Relaxed structures from a DFT study of Cl at the Σ7 (111) twist grain boundary in fcc Cu

They can include metastable forms and reference structures, such as a clean host or a free molecule. Learned potentials proposed many of the starting structures, and made any amorphous part.

A periodic cell (ClCu272), relaxed in r2SCAN with the first 42 atoms held:
273
Lattice="10.0342 5.7932 0 -10.0342 5.7932 0 0.9193 1.8469 27.0566" pbc="T T T"
Cu -2.649 2.04 0.041
Cu -4.966 2.892 0.038
Cu 1.723 2.892 0.038
Cu -0.711 3.716 0.015
Cu 5.978 3.716 0.015
Cu -7.898 6.226 0.034
Cu -1.209 6.226 0.034
Cu 5.481 6.226 0.034
Cu -5.994 7.833 0.041
Cu 0.696 7.833 0.041
Cu -1.621 8.685 0.038
Cu 2.634 9.509 0.015
Cu -0.296 1.278 0.087
Cu -3.052 4.601 0.088
Cu 3.637 4.601 0.088
Cu -5.489 5.315 0.107
Cu 1.201 5.315 0.107
Cu 7.89 5.315 0.107
Cu -3.64 7.071 0.087
Cu 3.049 7.071 0.087
Cu 0.293 10.394 0.088
Cu 1.228 2.668 24.914
Cu -2.705 5.989 24.91
Cu 3.984 5.988 24.91
Cu -4.551 7.746 24.891
Cu 2.138 7.746 24.891
Cu 8.828 7.746 24.891
Cu -2.117 8.461 24.914
Cu 4.572 8.461 24.914
Cu 0.64 11.782 24.91
Cu 3.565 3.552 24.982
Cu -0.69 4.374 24.962
Cu -5.063 5.232 24.956
Cu 1.626 5.232 24.956
Cu -6.964 6.836 24.963
Cu -0.274 6.836 24.963
Cu 6.415 6.836 24.963
Cu 0.22 9.345 24.982
Cu 6.91 9.345 24.982
Cu -4.034 10.167 24.962
Cu 2.655 10.167 24.962
Cu -1.718 11.024 24.956
Cu 2.649 1.798 2.118
Cu 0.267 2.644 2.108
Cu -2.123 3.448 2.106
Cu 4.567 3.446 2.107
Cu -4.506 4.277 2.131
Cu 2.185 4.277 2.132
Cu -6.925 5.109 2.114
Cu -0.235 5.11 2.114
Cu 6.455 5.108 2.114
Cu -9.3 5.955 2.127
Cu -2.61 5.954 2.128
Cu 4.079 5.953 2.127
Cu -5.007 6.761 2.132
Cu 1.684 6.761 2.132
Cu 8.372 6.762 2.131
Cu -0.696 7.592 2.118
Cu 5.993 7.591 2.117
Cu -3.078 8.436 2.109
Cu 3.611 8.436 2.108
Cu 1.222 9.239 2.106
Cu -1.162 10.07 2.133
Cu 1.23 1.539 4.179
Cu -1.157 2.363 4.173
Cu -3.544 3.185 4.178
Cu 3.146 3.184 4.181
Cu -5.939 4.018 4.177
Cu 0.752 4.02 4.178
Cu -1.641 4.843 4.178
Cu 5.048 4.84 4.176
Cu -4.027 5.67 4.186
Cu 2.663 5.67 4.187
Cu 9.352 5.671 4.185
Cu -6.42 6.496 4.183
Cu 0.27 6.497 4.182
Cu 6.959 6.496 4.179
Cu -2.115 7.33 4.18
Cu 4.573 7.331 4.177
Cu -4.502 8.153 4.177
Cu 2.187 8.154 4.176
Cu -0.2 8.978 4.182
Cu -2.594 9.811 4.181
Cu 1.702 10.635 4.176
Cu -0.19 1.27 6.233
Cu -2.578 2.094 6.237
Cu 1.722 2.923 6.243
Cu -0.668 3.753 6.237
Cu -3.059 4.576 6.241
Cu 3.631 4.574 6.242
Cu -5.449 5.403 6.243
Cu 1.243 5.405 6.245
Cu 7.931 5.404 6.241
Cu -7.839 6.232 6.239
Cu -1.147 6.232 6.242
Cu 5.54 6.231 6.235
Cu -3.536 7.058 6.242
Cu 3.153 7.06 6.239
Cu -5.923 7.885 6.244
Cu 0.765 7.886 6.243
Cu -1.626 8.713 6.243
Cu 5.063 8.715 6.235
Cu -4.015 9.541 6.241
Cu 2.672 9.543 6.237
Cu 0.284 10.369 6.244
Cu 0.297 2.657 8.298
Cu -2.086 3.484 8.297
Cu 4.595 3.478 8.306
Cu -4.481 4.303 8.299
Cu 2.211 4.307 8.309
Cu -6.871 5.139 8.298
Cu -0.176 5.14 8.304
Cu 6.511 5.136 8.297
Cu -2.568 5.962 8.3
Cu 4.12 5.964 8.294
Cu -4.955 6.79 8.307
Cu 1.735 6.793 8.308
Cu 8.429 6.794 8.294
Cu -7.346 7.616 8.303
Cu -0.656 7.617 8.307
Cu 6.035 7.617 8.292
Cu -3.051 8.445 8.306
Cu 3.637 8.449 8.294
Cu 1.249 9.275 8.307
Cu -1.14 10.098 8.304
Cu 0.771 11.762 8.294
Cu 5.098 4.869 10.346
Cu 7.035 6.524 10.344
Cu 4.617 7.362 10.338
Cu 4.123 9.842 10.349
Cu 1.74 10.682 10.347
Cu 1.259 1.568 10.355
Cu -1.122 2.394 10.368
Cu -3.493 3.207 10.352
Cu 3.173 3.199 10.377
Cu 0.787 4.041 10.366
Cu -1.586 4.875 10.363
Cu -3.987 5.675 10.358
Cu 2.707 5.683 10.362
Cu -6.367 6.524 10.372
Cu 0.328 6.523 10.374
Cu -2.083 7.35 10.356
Cu -4.477 8.183 10.377
Cu 2.21 8.197 10.371
Cu -0.177 8.996 10.377
Cu -2.565 9.832 10.369
Cu -0.645 11.472 10.358
Cu 5.634 6.297 12.338
Cu 3.173 7.074 12.337
Cu -0.196 1.244 12.385
Cu -0.629 3.776 12.446
Cu -2.942 4.586 12.424
Cu 3.741 4.577 12.403
Cu -7.798 6.33 12.402
Cu -1.086 6.312 12.407
Cu -3.541 7.036 12.383
Cu -1.647 8.74 12.434
Cu 5.11 8.802 12.371
Cu 2.701 9.619 12.419
Cu 0.378 10.366 12.416
Cu 1.717 2.965 12.451
Cu -5.397 5.4 12.453
Cu 1.31 5.388 12.455
Cu 7.993 5.382 12.462
Cu -5.902 7.899 12.471
Cu 0.786 7.902 12.469
Cu 7.484 7.901 12.461
Cu -3.984 9.576 12.461
Cu 2.564 2.297 14.599
Cu -1.764 3.21 14.581
Cu 0.615 4.02 14.577
Cu 2.914 4.765 14.626
Cu -3.738 4.889 14.633
Cu 5.468 5.543 14.603
Cu -1.354 5.616 14.642
Cu -5.564 6.549 14.596
Cu 0.988 6.499 14.595
Cu 7.806 6.547 14.594
Cl 3.628 7.297 14.629
Cu -0.794 8.134 14.596
Cu 5.98 8.173 14.572
Cu -5.13 8.985 14.585
Cu 1.479 9.066 14.563
Cu -2.676 9.805 14.569
Cu 3.978 9.891 14.554
Cu -0.396 10.715 14.63
Cu 2.033 11.428 14.646
Cu 0.194 1.584 14.677
Cu -3.154 7.374 14.671
Cu -0.33 2.948 16.687
Cu 2.056 3.737 16.687
Cu -2.245 4.586 16.696
Cu 4.452 4.57 16.689
Cu -6.519 5.422 16.672
Cu 0.154 5.408 16.679
Cu 6.868 5.418 16.671
Cu 2.511 6.211 16.732
Cu -4.14 6.261 16.694
Cu 9.24 6.256 16.697
Cu -8.432 7.067 16.704
Cu -1.745 7.068 16.697
Cu -6.047 7.897 16.684
Cu 0.631 7.902 16.676
Cu 7.335 7.907 16.681
Cu -3.662 8.747 16.677
Cu 3 8.778 16.714
Cu -1.278 9.549 16.673
Cu 5.413 9.56 16.681
Cu 1.098 10.383 16.691
Cu 4.991 7.057 16.753
Cu 5.91 4.33 18.747
Cu -4.603 7.647 18.747
Cu 2.083 7.642 18.746
Cu -2.214 8.468 18.744
Cu 4.473 8.471 18.748
Cu -1.731 10.947 18.747
Cu 1.124 2.669 18.755
Cu -3.173 3.498 18.756
Cu 3.514 3.496 18.755
Cu -0.787 4.328 18.753
Cu 1.597 5.146 18.763
Cu -5.077 5.163 18.751
Cu -2.694 5.983 18.754
Cu 3.993 5.976 18.756
Cu -6.99 6.813 18.752
Cu -0.305 6.809 18.752
Cu 6.399 6.806 18.764
Cu 8.775 7.641 18.753
Cu 0.17 9.292 18.751
Cu 2.563 10.135 18.757
Cu 0.652 11.776 18.757
Cu -1.724 3.235 20.819
Cu 0.667 4.068 20.816
Cu -3.632 4.893 20.818
Cu 3.056 4.893 20.82
Cu -1.247 5.717 20.817
Cu 5.442 5.716 20.816
Cu -5.547 6.555 20.814
Cu 1.141 6.554 20.813
Cu 7.83 6.551 20.815
Cu -3.156 7.378 20.807
Cu 3.532 7.378 20.81
Cu 10.221 7.375 20.813
Cu -7.461 8.205 20.821
Cu -0.771 8.206 20.816
Cu 5.917 8.204 20.819
Cu -5.069 9.031 20.814
Cu 1.621 9.031 20.814
Cu -2.674 9.863 20.811
Cu 4.016 9.864 20.812
Cu -0.288 10.687 20.821
Cu 2.1 11.513 20.817
Cu -0.261 2.985 22.865
Cu 2.12 3.815 22.89
Cu -2.18 4.618 22.888
Cu 4.51 4.618 22.887
Cu 0.202 5.464 22.879
Cu 6.891 5.463 22.878
Cu -4.106 6.293 22.865
Cu 2.583 6.293 22.867
Cu -8.401 7.101 22.872
Cu -1.711 7.102 22.869
Cu 4.978 7.102 22.871
Cu -6.023 7.947 22.885
Cu 0.666 7.946 22.883
Cu 7.355 7.946 22.885
Cu -3.606 8.779 22.861
Cu 3.084 8.779 22.863
Cu -1.224 9.608 22.889
Cu 5.465 9.608 22.89
Cu 1.166 10.412 22.888
Cu 3.548 11.258 22.878
Cu -0.763 12.086 22.868

A periodic cell (ClCu272), relaxed in r2SCAN with the first 42 atoms held:
273
Lattice="10.0342 5.7932 0 -10.0342 5.7932 0 0.9193 1.8469 27.0566" pbc="T T T"
Cu -2.649 2.04 0.041
Cu -4.966 2.892 0.038
Cu 1.723 2.892 0.038
Cu -0.711 3.716 0.015
Cu 5.978 3.716 0.015
Cu -7.898 6.226 0.034
Cu -1.209 6.226 0.034
Cu 5.481 6.226 0.034
Cu -5.994 7.833 0.041
Cu 0.696 7.833 0.041
Cu -1.621 8.685 0.038
Cu 2.634 9.509 0.015
Cu -0.296 1.278 0.087
Cu -3.052 4.601 0.088
Cu 3.637 4.601 0.088
Cu -5.489 5.315 0.107
Cu 1.201 5.315 0.107
Cu 7.89 5.315 0.107
Cu -3.64 7.071 0.087
Cu 3.049 7.071 0.087
Cu 0.293 10.394 0.088
Cu 1.228 2.668 24.914
Cu -2.705 5.989 24.91
Cu 3.984 5.988 24.91
Cu -4.551 7.746 24.891
Cu 2.138 7.746 24.891
Cu 8.828 7.746 24.891
Cu -2.117 8.461 24.914
Cu 4.572 8.461 24.914
Cu 0.64 11.782 24.91
Cu 3.565 3.552 24.982
Cu -0.69 4.374 24.962
Cu -5.063 5.232 24.956
Cu 1.626 5.232 24.956
Cu -6.964 6.836 24.963
Cu -0.274 6.836 24.963
Cu 6.415 6.836 24.963
Cu 0.22 9.345 24.982
Cu 6.91 9.345 24.982
Cu -4.034 10.167 24.962
Cu 2.655 10.167 24.962
Cu -1.718 11.024 24.956
Cu 2.617 1.796 2.117
Cu 0.235 2.641 2.108
Cu -2.154 3.445 2.106
Cu 4.535 3.444 2.108
Cu -4.537 4.275 2.132
Cu 2.153 4.275 2.134
Cu -6.955 5.107 2.112
Cu -0.265 5.107 2.112
Cu 6.425 5.107 2.112
Cu -9.331 5.953 2.128
Cu -2.642 5.953 2.127
Cu 4.049 5.952 2.129
Cu -5.037 6.761 2.13
Cu 1.653 6.76 2.13
Cu 8.341 6.761 2.13
Cu -0.727 7.589 2.117
Cu 5.961 7.589 2.118
Cu -3.11 8.435 2.109
Cu 3.579 8.434 2.109
Cu 1.191 9.238 2.108
Cu -1.192 10.068 2.133
Cu 1.168 1.536 4.179
Cu -1.218 2.359 4.175
Cu -3.604 3.182 4.179
Cu 3.085 3.181 4.183
Cu -5.999 4.016 4.177
Cu 0.692 4.015 4.178
Cu -1.7 4.84 4.175
Cu 4.99 4.838 4.176
Cu -4.088 5.669 4.183
Cu 2.604 5.668 4.186
Cu 9.291 5.668 4.185
Cu -6.48 6.494 4.18
Cu 0.212 6.493 4.181
Cu 6.899 6.492 4.18
Cu -2.176 7.328 4.179
Cu 4.513 7.328 4.179
Cu -4.562 8.152 4.177
Cu 2.127 8.151 4.177
Cu -0.26 8.974 4.181
Cu -2.654 9.808 4.179
Cu 1.643 10.633 4.176
Cu -0.282 1.262 6.239
Cu 1.63 2.915 6.243
Cu -0.761 3.745 6.236
Cu 5.93 3.744 6.241
Cu -3.149 4.571 6.236
Cu 3.542 4.568 6.243
Cu -5.536 5.4 6.24
Cu 1.155 5.396 6.242
Cu 7.841 5.396 6.242
Cu -7.929 6.227 6.238
Cu -1.237 6.224 6.239
Cu 5.45 6.226 6.237
Cu -3.626 7.055 6.239
Cu 3.064 7.055 6.241
Cu -6.013 7.88 6.243
Cu 0.676 7.88 6.243
Cu 7.362 7.881 6.237
Cu -1.715 8.709 6.242
Cu 4.974 8.71 6.237
Cu 2.584 9.538 6.238
Cu 0.195 10.363 6.24
Cu 0.176 2.652 8.3
Cu -2.214 3.479 8.297
Cu 4.483 3.473 8.309
Cu -4.597 4.3 8.299
Cu 2.095 4.294 8.306
Cu -6.971 5.136 8.289
Cu -0.291 5.128 8.301
Cu 6.392 5.13 8.302
Cu -2.686 5.957 8.294
Cu 4.002 5.957 8.298
Cu -5.069 6.79 8.307
Cu 1.619 6.78 8.303
Cu 8.294 6.796 8.289
Cu -7.462 7.61 8.307
Cu -0.775 7.598 8.295
Cu 5.909 7.612 8.299
Cu -3.167 8.442 8.303
Cu 3.523 8.443 8.298
Cu 1.133 9.264 8.305
Cu -1.255 10.091 8.304
Cu 0.655 11.757 8.297
Cu -1.734 4.868 10.347
Cu -0.339 8.95 10.338
Cu 1.653 10.67 10.299
Cu -0.828 11.516 10.314
Cu 1.115 1.571 10.362
Cu -1.282 2.406 10.363
Cu -3.668 3.195 10.364
Cu 3.036 3.188 10.376
Cu 0.65 4.038 10.368
Cu 4.952 4.867 10.355
Cu -4.133 5.677 10.353
Cu 2.557 5.673 10.357
Cu -6.504 6.517 10.382
Cu 0.18 6.514 10.379
Cu 6.852 6.528 10.371
Cu -2.241 7.343 10.359
Cu 4.451 7.349 10.353
Cu -4.617 8.178 10.38
Cu 2.074 8.168 10.37
Cu -2.708 9.825 10.374
Cu 3.995 9.821 10.371
Cu -0.428 1.366 12.417
Cu -3.139 4.554 12.376
Cu 3.545 4.557 12.385
Cu -1.299 6.295 12.401
Cu 5.346 6.315 12.405
Cu -7.902 6.383 12.448
Cu -3.736 7.002 12.417
Cu 2.956 7.038 12.412
Cl 0.273 10.44 12.416
Cu 1.562 2.944 12.464
Cu -0.776 3.834 12.452
Cu -5.566 5.379 12.457
Cu 1.133 5.379 12.455
Cu 7.681 5.429 12.45
Cu 0.637 7.837 12.498
Cu -6.019 7.918 12.482
Cu 7.306 7.91 12.474
Cu -1.867 8.656 12.485
Cu 4.926 8.722 12.466
Cu 2.634 9.547 12.48
Cu -4.136 9.584 12.458
Cu 2.674 2.352 14.59
Cu -1.666 3.176 14.594
Cu 0.751 4.034 14.576
Cu -1.153 5.603 14.649
Cu 5.56 5.62 14.645
Cu -5.423 6.55 14.589
Cu 1.254 6.533 14.599
Cu 7.963 6.544 14.595
Cu 3.708 7.35 14.631
Cu -3.006 7.366 14.637
Cu -0.676 8.104 14.628
Cu 6.027 8.151 14.603
Cu -5.028 8.989 14.614
Cu -2.593 9.825 14.579
Cu 4.104 9.824 14.589
Cu 0.358 1.567 14.651
Cu -3.582 4.895 14.659
Cu 3.106 4.896 14.664
Cu 1.729 8.928 14.677
Cu -0.206 10.653 14.71
Cu 2.249 11.429 14.718
Cu -0.21 2.948 16.673
Cu 2.176 3.755 16.673
Cu -2.123 4.577 16.695
Cu 4.568 4.588 16.695
Cu -6.38 5.414 16.709
Cu 0.286 5.415 16.679
Cu 6.981 5.416 16.676
Cu -4.025 6.259 16.692
Cu 2.665 6.263 16.693
Cu 9.36 6.255 16.689
Cu -8.317 7.07 16.707
Cu -1.641 7.051 16.704
Cu 5.067 7.064 16.69
Cu -5.944 7.9 16.683
Cu 0.742 7.89 16.702
Cu 7.441 7.898 16.684
Cu -3.559 8.737 16.674
Cu 3.159 8.733 16.699
Cu -1.171 9.535 16.679
Cu 5.531 9.546 16.682
Cu 1.236 10.369 16.716
Cu 1.215 2.675 18.745
Cu 3.603 3.501 18.749
Cu -0.692 4.329 18.75
Cu 1.699 5.157 18.746
Cu 6.478 6.807 18.75
Cu -4.519 7.641 18.749
Cu 8.865 7.639 18.743
Cu -2.13 8.464 18.745
Cu -4.035 10.121 18.746
Cu -1.644 10.947 18.746
Cu -3.083 3.496 18.757
Cu -4.983 5.153 18.76
Cu -2.608 5.976 18.759
Cu 4.086 5.983 18.753
Cu -6.903 6.809 18.758
Cu -0.218 6.806 18.756
Cu 2.172 7.643 18.753
Cu 4.569 8.463 18.755
Cu 0.257 9.29 18.761
Cu 2.656 10.121 18.763
Cu 0.741 11.774 18.761
Cu -1.663 3.234 20.814
Cu 0.73 4.07 20.811
Cu -3.572 4.89 20.827
Cu 3.116 4.894 20.818
Cu -1.188 5.716 20.817
Cu 5.504 5.715 20.813
Cu 7.89 6.55 20.81
Cu -5.49 6.55 20.815
Cu 1.199 6.551 20.811
Cu -3.099 7.375 20.807
Cu 3.591 7.376 20.809
Cu 10.281 7.378 20.808
Cu -7.402 8.205 20.815
Cu -0.715 8.203 20.819
Cu 5.979 8.202 20.819
Cu -5.01 9.03 20.813
Cu 1.679 9.03 20.821
Cu -2.616 9.861 20.811
Cu 4.076 9.862 20.817
Cu -0.229 10.686 20.821
Cu 2.159 11.51 20.822
Cu -0.23 2.985 22.864
Cu 2.152 3.815 22.89
Cu -2.147 4.617 22.89
Cu 4.542 4.618 22.888
Cu 0.233 5.463 22.877
Cu 6.923 5.462 22.878
Cu -4.076 6.293 22.866
Cu 2.613 6.293 22.865
Cu -8.37 7.102 22.87
Cu -1.681 7.101 22.872
Cu 5.009 7.101 22.869
Cu -5.994 7.945 22.882
Cu 0.695 7.945 22.884
Cu 7.386 7.944 22.883
Cu -3.575 8.777 22.863
Cu 3.114 8.777 22.865
Cu -1.193 9.607 22.89
Cu 5.496 9.606 22.893
Cu 1.196 10.411 22.891
Cu 3.578 11.256 22.881
Cu -0.731 12.087 22.865

A periodic cell (ClCu272), relaxed in r2SCAN with the first 42 atoms held:
273
Lattice="10.0342 5.7932 0 -10.0342 5.7932 0 0.9193 1.8469 27.0566" pbc="T T T"
Cu -2.649 2.04 0.041
Cu -4.966 2.892 0.038
Cu 1.723 2.892 0.038
Cu -0.711 3.716 0.015
Cu 5.978 3.716 0.015
Cu -7.898 6.226 0.034
Cu -1.209 6.226 0.034
Cu 5.481 6.226 0.034
Cu -5.994 7.833 0.041
Cu 0.696 7.833 0.041
Cu -1.621 8.685 0.038
Cu 2.634 9.509 0.015
Cu -0.296 1.278 0.087
Cu -3.052 4.601 0.088
Cu 3.637 4.601 0.088
Cu -5.489 5.315 0.107
Cu 1.201 5.315 0.107
Cu 7.89 5.315 0.107
Cu -3.64 7.071 0.087
Cu 3.049 7.071 0.087
Cu 0.293 10.394 0.088
Cu 1.228 2.668 24.914
Cu -2.705 5.989 24.91
Cu 3.984 5.988 24.91
Cu -4.551 7.746 24.891
Cu 2.138 7.746 24.891
Cu 8.828 7.746 24.891
Cu -2.117 8.461 24.914
Cu 4.572 8.461 24.914
Cu 0.64 11.782 24.91
Cu 3.565 3.552 24.982
Cu -0.69 4.374 24.962
Cu -5.063 5.232 24.956
Cu 1.626 5.232 24.956
Cu -6.964 6.836 24.963
Cu -0.274 6.836 24.963
Cu 6.415 6.836 24.963
Cu 0.22 9.345 24.982
Cu 6.91 9.345 24.982
Cu -4.034 10.167 24.962
Cu 2.655 10.167 24.962
Cu -1.718 11.024 24.956
Cu 2.617 1.798 2.118
Cu 0.235 2.643 2.11
Cu -2.154 3.447 2.107
Cu 4.536 3.446 2.107
Cu -4.537 4.277 2.133
Cu 2.153 4.276 2.134
Cu -6.955 5.109 2.112
Cu -0.265 5.109 2.113
Cu 6.424 5.109 2.111
Cu -9.33 5.954 2.128
Cu -2.641 5.954 2.127
Cu 4.048 5.954 2.129
Cu -5.037 6.763 2.13
Cu 1.652 6.761 2.131
Cu 8.342 6.761 2.13
Cu -0.726 7.591 2.118
Cu 5.961 7.591 2.117
Cu -3.109 8.437 2.109
Cu 3.58 8.436 2.11
Cu 1.191 9.239 2.108
Cu -1.191 10.069 2.133
Cu 1.169 1.538 4.178
Cu -1.219 2.36 4.174
Cu -3.606 3.184 4.179
Cu 3.085 3.184 4.181
Cu -6 4.018 4.178
Cu 0.691 4.018 4.18
Cu -1.701 4.842 4.176
Cu 4.989 4.841 4.176
Cu -4.088 5.672 4.185
Cu 2.603 5.67 4.188
Cu 9.292 5.67 4.183
Cu -6.479 6.496 4.18
Cu 0.211 6.495 4.183
Cu 6.898 6.495 4.179
Cu -2.176 7.33 4.178
Cu 4.513 7.331 4.181
Cu -4.562 8.154 4.177
Cu 2.127 8.153 4.178
Cu -0.259 8.976 4.182
Cu -2.654 9.811 4.177
Cu 1.644 10.635 4.176
Cu -0.28 1.267 6.234
Cu -2.671 2.092 6.238
Cu 1.631 2.921 6.242
Cu -0.76 3.748 6.236
Cu 5.931 3.748 6.24
Cu -3.15 4.575 6.234
Cu 3.543 4.573 6.242
Cu -5.539 5.404 6.244
Cu 1.154 5.402 6.246
Cu 7.843 5.402 6.238
Cu -7.926 6.231 6.238
Cu -1.237 6.23 6.241
Cu 5.452 6.229 6.239
Cu -3.625 7.06 6.24
Cu 3.064 7.059 6.244
Cu -6.013 7.885 6.243
Cu 0.676 7.883 6.245
Cu -1.714 8.712 6.239
Cu 4.972 8.715 6.239
Cu 2.584 9.542 6.241
Cu 0.198 10.366 6.239
Cu 0.177 2.655 8.293
Cu -2.217 3.484 8.293
Cu 4.482 3.479 8.306
Cu -4.6 4.305 8.299
Cu 2.096 4.303 8.306
Cu -6.987 5.136 8.305
Cu -0.293 5.134 8.302
Cu 6.397 5.136 8.298
Cu -2.689 5.957 8.295
Cu 4.003 5.961 8.3
Cu -5.072 6.791 8.304
Cu 1.616 6.79 8.31
Cu 8.302 6.793 8.293
Cu -7.461 7.614 8.302
Cu -0.775 7.613 8.307
Cu 5.907 7.619 8.297
Cu -3.167 8.444 8.3
Cu 3.519 8.448 8.304
Cu 1.132 9.272 8.307
Cu -1.252 10.094 8.296
Cu 0.656 11.755 8.29
Cu 1.113 1.564 10.338
Cu -1.286 2.412 10.342
Cu -2.238 7.339 10.349
Cu -0.803 11.486 10.339
Cu -3.666 3.203 10.368
Cu 3.034 3.193 10.375
Cu 0.651 4.034 10.366
Cu -1.733 4.873 10.357
Cu 4.959 4.872 10.355
Cu -4.136 5.68 10.36
Cu 2.56 5.684 10.36
Cu -6.504 6.522 10.369
Cu 0.181 6.518 10.375
Cu 6.851 6.537 10.353
Cu 4.451 7.357 10.36
Cu -4.615 8.183 10.377
Cu 2.072 8.187 10.378
Cu -0.321 8.982 10.372
Cu -2.699 9.822 10.353
Cu 3.991 9.831 10.366
Cu 1.606 10.668 10.356
Cu -0.384 1.31 12.333
Cu 0.166 10.373 12.336
Cu -3.134 4.563 12.39
Cu 3.555 4.559 12.386
Cu 1.136 5.386 12.437
Cu 7.743 5.412 12.386
Cu -7.978 6.328 12.377
Cu -1.282 6.311 12.405
Cu 5.376 6.319 12.408
Cu -3.723 7.028 12.411
Cu 2.962 7.054 12.415
Cu -1.796 8.703 12.434
Cu -4.118 9.588 12.444
Cu 2.571 9.61 12.446
Cu 1.572 2.93 12.46
Cu -0.765 3.816 12.453
Cu -5.576 5.39 12.457
Cu -6.033 7.903 12.475
Cu 0.651 7.908 12.472
Cu 7.334 7.908 12.46
Cu 4.914 8.73 12.452
Cu -2.645 9.781 14.548
Cu 0.364 1.667 14.589
Cu 2.692 2.355 14.589
Cu -1.676 3.18 14.596
Cu 0.764 4.056 14.567
Cu -1.163 5.578 14.646
Cu 5.554 5.609 14.649
Cu 1.264 6.515 14.584
Cu -5.396 6.553 14.589
Cu 7.887 6.566 14.569
Cu -3.007 7.344 14.639
Cu 3.725 7.325 14.633
Cu -0.68 8.021 14.573
Cu 6.021 8.156 14.588
Cu 1.771 8.882 14.606
Cu -5.029 8.984 14.597
Cu 4.122 9.802 14.575
Cl -0.167 10.781 14.624
Cu 2.332 11.428 14.636
Cu -3.583 4.885 14.674
Cu 3.116 4.888 14.667
Cu -0.21 2.95 16.666
Cu 2.175 3.757 16.675
Cu -2.124 4.579 16.704
Cu 4.564 4.58 16.7
Cu -6.381 5.415 16.69
Cu 0.286 5.412 16.677
Cu 6.97 5.409 16.683
Cu -4.023 6.256 16.701
Cu 2.667 6.256 16.693
Cu -8.307 7.078 16.687
Cu -1.631 7.054 16.693
Cu 5.064 7.06 16.695
Cu -5.937 7.902 16.681
Cu 0.752 7.886 16.68
Cu 7.435 7.896 16.681
Cu -3.556 8.735 16.668
Cu 3.153 8.729 16.678
Cu -1.184 9.506 16.709
Cu 5.529 9.539 16.686
Cu 1.28 10.365 16.742
Cu 9.344 6.298 16.751
Cu 1.216 2.675 18.744
Cu 3.6 3.496 18.75
Cu -0.691 4.331 18.749
Cu 1.697 5.157 18.746
Cu -4.521 7.641 18.748
Cu 2.174 7.638 18.749
Cu 4.566 8.461 18.75
Cu -1.647 10.945 18.749
Cu -3.085 3.496 18.757
Cu -4.985 5.152 18.756
Cu -2.604 5.979 18.759
Cu 4.086 5.981 18.754
Cu -6.9 6.807 18.753
Cu -0.216 6.806 18.752
Cu 6.475 6.807 18.754
Cu 8.861 7.654 18.76
Cu -2.139 8.457 18.755
Cu 0.259 9.287 18.751
Cu -4.042 10.119 18.752
Cu 2.667 10.116 18.766
Cu 0.748 11.776 18.757
Cu -1.663 3.238 20.818
Cu 0.731 4.069 20.812
Cu -3.57 4.891 20.824
Cu 3.117 4.892 20.817
Cu -1.185 5.715 20.819
Cu 5.504 5.716 20.816
Cu -5.488 6.549 20.815
Cu 1.201 6.55 20.811
Cu 7.891 6.55 20.813
Cu -3.099 7.374 20.81
Cu 3.593 7.374 20.81
Cu 10.284 7.376 20.809
Cu -7.402 8.202 20.814
Cu -0.712 8.203 20.815
Cu 5.978 8.204 20.821
Cu -5.011 9.028 20.817
Cu 1.679 9.027 20.816
Cu -2.615 9.862 20.812
Cu 4.078 9.86 20.818
Cu -0.226 10.685 20.82
Cu 2.16 11.508 20.819
Cu -0.229 2.985 22.864
Cu 2.152 3.814 22.888
Cu -2.147 4.617 22.891
Cu 4.542 4.617 22.888
Cu 0.234 5.463 22.878
Cu 6.923 5.462 22.878
Cu -4.076 6.292 22.867
Cu 2.613 6.292 22.864
Cu -8.369 7.1 22.87
Cu -1.68 7.101 22.87
Cu 5.01 7.101 22.871
Cu -5.995 7.945 22.883
Cu 0.695 7.945 22.881
Cu 7.386 7.945 22.884
Cu -3.575 8.777 22.864
Cu 3.114 8.777 22.864
Cu -1.193 9.607 22.89
Cu 5.496 9.608 22.893
Cu 1.197 10.41 22.891
Cu 3.579 11.257 22.88
Cu -0.73 12.086 22.866
